Relaxed surfaces of La12PdSe8Bi3 (C2/m)

Miller indices refer to the conventional cell with roughly a = 7.6 Å, b = 13.2 Å, c = 15.2 Å, beta = 109.5°. A slab's termination, or an adsorbate's site, needn't be the most stable one. Unless it was free, the lattice is the bulk crystal's, which may come from another functional.

A (10-2) slab with N added as an adsorbate (9 Bi, 36 La, 1 N, 3 Pd and 24 Se atoms), relaxed in RPBE with the first 48 atoms held:
73
Lattice="13.3703 0 0 0 17.8482 0 0 0 22.2174" pbc="T T F"
Bi 2.221 4.437 6.32
Bi 6.685 4.439 6.307
Bi 11.15 4.437 6.32
Se 2.244 17.685 6.612
Se 6.685 17.684 6.585
Se 11.127 17.685 6.612
La 0 6.843 6.705
La 4.464 6.836 6.707
La 8.906 6.836 6.707
Se 2.232 9.09 6.71
Se 6.685 9.079 6.674
Se 11.138 9.09 6.71
Se 2.234 13.389 6.685
Se 11.136 13.389 6.685
La 0 2.027 6.798
La 4.458 2.052 6.795
La 8.912 2.052 6.795
Pd 6.685 13.397 6.932
La 4.45 15.535 6.927
La 8.92 15.535 6.927
La 0 11.272 7.049
La 4.468 11.26 7.001
La 8.903 11.26 7.001
La 0 15.546 7.088
Se 0 2.137 9.737
Se 4.458 2.119 9.756
Se 8.913 2.119 9.756
La 2.234 4.251 9.799
La 6.685 4.252 9.802
La 11.137 4.251 9.799
La 2.239 17.81 9.806
La 6.685 17.796 9.763
La 11.131 17.81 9.806
Bi 0 6.697 9.859
Bi 4.458 6.697 9.859
Bi 8.912 6.697 9.859
La 2.234 9.142 9.918
La 6.685 9.141 9.916
La 11.137 9.142 9.918
La 2.239 13.431 9.911
La 11.131 13.431 9.911
Pd 0 15.621 9.859
Se 4.463 15.621 9.859
Se 8.907 15.621 9.859
Se 0 11.256 9.981
Se 4.458 11.275 9.961
Se 8.913 11.275 9.961
La 6.685 13.445 9.954
La 13.316 15.652 12.624
Pd 7.164 0 12.693
La 8.967 2.182 12.714
La 13.296 2.185 12.661
La 8.986 15.661 12.797
La 4.445 1.978 12.861
La 0.005 11.321 12.92
La 4.454 11.349 12.925
La 8.901 11.333 12.919
La 4.423 15.88 12.923
Se 1.993 0.022 12.973
Se 11.193 0.008 13.049
Se 2.175 4.346 13.026
Se 6.683 4.311 13.044
Se 11.159 4.372 13.032
La 0.001 6.595 13.018
La 4.456 6.555 13.015
La 8.896 6.572 13.007
Se 2.195 13.52 13.118
Se 11.162 13.497 13.115
Se 6.681 13.572 13.128
N 5.259 0.015 13.408
Bi 2.246 8.956 13.408
Bi 6.668 8.956 13.412
Bi 11.127 8.959 13.404

A (10-2) slab with N added as an adsorbate (9 Bi, 36 La, 1 N, 3 Pd and 24 Se atoms), relaxed in RPBE with the first 48 atoms held:
73
Lattice="13.3703 0 0 0 17.8482 0 0 0 22.2174" pbc="T T F"
Bi 2.221 4.437 6.32
Bi 6.685 4.439 6.307
Bi 11.15 4.437 6.32
Se 2.244 17.685 6.612
Se 6.685 17.684 6.585
Se 11.127 17.685 6.612
La 0 6.843 6.705
La 4.464 6.836 6.707
La 8.906 6.836 6.707
Se 2.232 9.09 6.71
Se 6.685 9.079 6.674
Se 11.138 9.09 6.71
Se 2.234 13.389 6.685
Se 11.136 13.389 6.685
La 0 2.027 6.798
La 4.458 2.052 6.795
La 8.912 2.052 6.795
Pd 6.685 13.397 6.932
La 4.45 15.535 6.927
La 8.92 15.535 6.927
La 0 11.272 7.049
La 4.468 11.26 7.001
La 8.903 11.26 7.001
La 0 15.546 7.088
Se 0 2.137 9.737
Se 4.458 2.119 9.756
Se 8.913 2.119 9.756
La 2.234 4.251 9.799
La 6.685 4.252 9.802
La 11.137 4.251 9.799
La 2.239 17.81 9.806
La 6.685 17.796 9.763
La 11.131 17.81 9.806
Bi 0 6.697 9.859
Bi 4.458 6.697 9.859
Bi 8.912 6.697 9.859
La 2.234 9.142 9.918
La 6.685 9.141 9.916
La 11.137 9.142 9.918
La 2.239 13.431 9.911
La 11.131 13.431 9.911
Pd 0 15.621 9.859
Se 4.463 15.621 9.859
Se 8.907 15.621 9.859
Se 0 11.256 9.981
Se 4.458 11.275 9.961
Se 8.913 11.275 9.961
La 6.685 13.445 9.954
N 5.515 17.844 12.068
La 0.057 15.658 12.63
La 4.598 1.944 12.699
La 0.054 2.17 12.665
La 9.083 2.164 12.766
La 9.11 15.675 12.838
La 4.592 15.903 12.77
La 0.066 11.328 12.919
La 8.962 11.328 12.922
La 4.507 11.354 12.921
Se 11.323 0.012 13.009
Se 2.273 4.337 12.997
Se 6.762 4.287 13.011
Se 11.245 4.362 13.043
La 4.512 6.547 13.008
La 0.064 6.582 13.016
La 8.96 6.574 13.012
Se 2.186 0.012 13.102
Pd 7.369 0.01 13.061
Se 2.294 13.537 13.091
Se 11.242 13.494 13.133
Se 6.764 13.591 13.107
Bi 2.301 8.956 13.4
Bi 6.722 8.954 13.409
Bi 11.188 8.955 13.404

A (10-2) slab (9 Bi, 36 La, 3 Pd and 24 Se atoms), relaxed in RPBE with the first 48 atoms held:
72
Lattice="13.3703 0 0 0 17.8482 0 0 0 22.2174" pbc="T T F"
Bi 2.221 4.437 6.32
Bi 6.685 4.439 6.307
Bi 11.15 4.437 6.32
Se 2.244 17.685 6.612
Se 6.685 17.684 6.585
Se 11.127 17.685 6.612
La 0 6.843 6.705
La 4.464 6.836 6.707
La 8.906 6.836 6.707
Se 2.232 9.09 6.71
Se 6.685 9.079 6.674
Se 11.138 9.09 6.71
Se 2.234 13.389 6.685
Se 11.136 13.389 6.685
La 0 2.027 6.798
La 4.458 2.052 6.795
La 8.912 2.052 6.795
Pd 6.685 13.397 6.932
La 4.45 15.535 6.927
La 8.92 15.535 6.927
La 0 11.272 7.049
La 4.468 11.26 7.001
La 8.903 11.26 7.001
La 0 15.546 7.088
Se 0 2.137 9.737
Se 4.458 2.119 9.756
Se 8.913 2.119 9.756
La 2.234 4.251 9.799
La 6.685 4.252 9.802
La 11.137 4.251 9.799
La 2.239 17.81 9.806
La 6.685 17.796 9.763
La 11.131 17.81 9.806
Bi 0 6.697 9.859
Bi 4.458 6.697 9.859
Bi 8.912 6.697 9.859
La 2.234 9.142 9.918
La 6.685 9.141 9.916
La 11.137 9.142 9.918
La 2.239 13.431 9.911
La 11.131 13.431 9.911
Pd 0 15.621 9.859
Se 4.463 15.621 9.859
Se 8.907 15.621 9.859
Se 0 11.256 9.981
Se 4.458 11.275 9.961
Se 8.913 11.275 9.961
La 6.685 13.445 9.954
La 0 15.695 12.629
La 0 2.125 12.669
La 4.465 2.133 12.717
La 8.904 2.133 12.717
Pd 6.688 0 12.777
La 4.447 15.704 12.789
La 8.923 15.704 12.789
La 4.457 11.343 12.923
La 8.913 11.343 12.923
La 0 11.366 12.92
Se 2.234 0.006 13.037
Se 11.137 0.005 13.036
Se 2.233 4.305 13.012
Se 6.685 4.316 13.038
Se 11.138 4.304 13.01
La 0 6.547 13.011
La 4.466 6.554 13.01
La 8.905 6.554 13.01
Se 2.243 13.554 13.108
Se 6.685 13.557 13.132
Se 11.128 13.555 13.107
Bi 2.221 8.954 13.396
Bi 6.686 8.953 13.414
Bi 11.149 8.955 13.396

A (132) slab with N added as an adsorbate (9 Bi, 36 La, 1 N, 3 Pd and 24 Se atoms), relaxed in RPBE with the first 48 atoms held:
73
Lattice="13.3728 0 0 -4.457 17.8443 0 0 0 22.2293" pbc="T T F"
Bi -1.122 12.224 6.328
Bi 3.343 12.237 6.31
Bi 7.804 12.23 6.327
Se -1.102 7.629 6.617
Se 3.341 7.63 6.592
Se 7.783 7.63 6.619
Se 7.793 3.335 6.69
Se 12.262 3.335 6.691
La -3.338 14.638 6.713
La 1.108 14.628 6.713
La 5.569 14.626 6.711
Se -1.116 16.87 6.679
Se 3.337 16.881 6.717
Se 7.803 16.881 6.715
La 1.114 9.844 6.801
La 5.569 9.845 6.8
La 10.027 9.819 6.805
Pd 3.34 3.341 6.939
La 1.105 5.481 6.933
La 5.577 5.48 6.933
La 1.123 1.206 7.006
La 5.56 1.207 7.006
La 10.027 1.219 7.055
La 10.028 5.491 7.093
Se 10.028 9.929 9.743
La 3.342 7.739 9.77
La -1.107 7.756 9.812
La 7.788 7.755 9.812
Se 1.112 9.91 9.762
Se 5.569 9.912 9.762
La -1.113 12.043 9.807
La 3.339 12.043 9.807
La 7.797 12.043 9.806
La 7.789 3.374 9.917
La 12.267 3.376 9.917
Se 1.117 5.566 9.864
Se 5.565 5.565 9.865
Pd 10.028 5.565 9.865
Bi -3.344 14.488 9.866
Bi 1.113 14.488 9.865
Bi 5.569 14.488 9.864
La -1.114 16.933 9.922
La 3.338 16.933 9.923
La 7.801 16.933 9.923
Se 1.113 1.219 9.968
Se 5.57 1.221 9.967
Se 10.027 1.202 9.986
La 3.34 3.392 9.959
La 9.974 5.597 12.631
Pd 3.822 7.794 12.702
La 5.623 9.977 12.721
La 9.955 9.974 12.667
La 5.641 5.607 12.801
La 1.104 1.288 12.934
La 5.568 1.283 12.925
La 10.026 1.269 12.923
La 1.075 5.821 12.929
La 1.1 9.771 12.866
Se -1.351 7.813 12.98
Se -1.168 12.135 13.032
Se 7.816 12.162 13.039
La -3.337 14.386 13.022
La 1.099 14.352 13.02
La 5.558 14.357 13.015
Se 7.82 3.446 13.124
Se 3.336 3.513 13.129
Se 12.223 3.463 13.125
Se 7.849 7.801 13.052
Se 3.336 12.105 13.05
N 1.914 7.805 13.407
Bi 3.326 16.737 13.408
Bi 7.796 16.747 13.41
Bi -1.115 16.759 13.423

A (132) slab (9 Bi, 36 La, 3 Pd and 24 Se atoms), relaxed in RPBE with the first 48 atoms held:
72
Lattice="13.3728 0 0 -4.457 17.8443 0 0 0 22.2293" pbc="T T F"
Bi -1.122 12.224 6.328
Bi 3.343 12.237 6.31
Bi 7.804 12.23 6.327
Se -1.102 7.629 6.617
Se 3.341 7.63 6.592
Se 7.783 7.63 6.619
Se 7.793 3.335 6.69
Se 12.262 3.335 6.691
La -3.338 14.638 6.713
La 1.108 14.628 6.713
La 5.569 14.626 6.711
Se -1.116 16.87 6.679
Se 3.337 16.881 6.717
Se 7.803 16.881 6.715
La 1.114 9.844 6.801
La 5.569 9.845 6.8
La 10.027 9.819 6.805
Pd 3.34 3.341 6.939
La 1.105 5.481 6.933
La 5.577 5.48 6.933
La 1.123 1.206 7.006
La 5.56 1.207 7.006
La 10.027 1.219 7.055
La 10.028 5.491 7.093
Se 10.028 9.929 9.743
La 3.342 7.739 9.77
La -1.107 7.756 9.812
La 7.788 7.755 9.812
Se 1.112 9.91 9.762
Se 5.569 9.912 9.762
La -1.113 12.043 9.807
La 3.339 12.043 9.807
La 7.797 12.043 9.806
La 7.789 3.374 9.917
La 12.267 3.376 9.917
Se 1.117 5.566 9.864
Se 5.565 5.565 9.865
Pd 10.028 5.565 9.865
Bi -3.344 14.488 9.866
Bi 1.113 14.488 9.865
Bi 5.569 14.488 9.864
La -1.114 16.933 9.922
La 3.338 16.933 9.923
La 7.801 16.933 9.923
Se 1.113 1.219 9.968
Se 5.57 1.221 9.967
Se 10.027 1.202 9.986
La 3.34 3.392 9.959
La 10.027 5.641 12.637
La 1.12 9.926 12.723
La 5.56 9.926 12.723
La 10.028 9.916 12.675
La 1.102 5.647 12.794
La 5.581 5.648 12.794
Pd 3.342 7.792 12.781
La 1.113 1.289 12.93
La 5.57 1.289 12.928
La 10.028 1.312 12.923
Se -1.11 7.797 13.043
Se 7.793 7.798 13.042
Se -1.111 12.097 13.015
Se 3.341 12.107 13.048
Se 7.795 12.096 13.017
La -3.343 14.348 13.017
La 1.118 14.345 13.017
La 5.563 14.335 13.016
Se 3.341 3.5 13.137
Se 7.785 3.501 13.113
Se 12.272 3.499 13.113
Bi -1.117 16.74 13.418
Bi 3.347 16.749 13.403
Bi 7.795 16.745 13.401
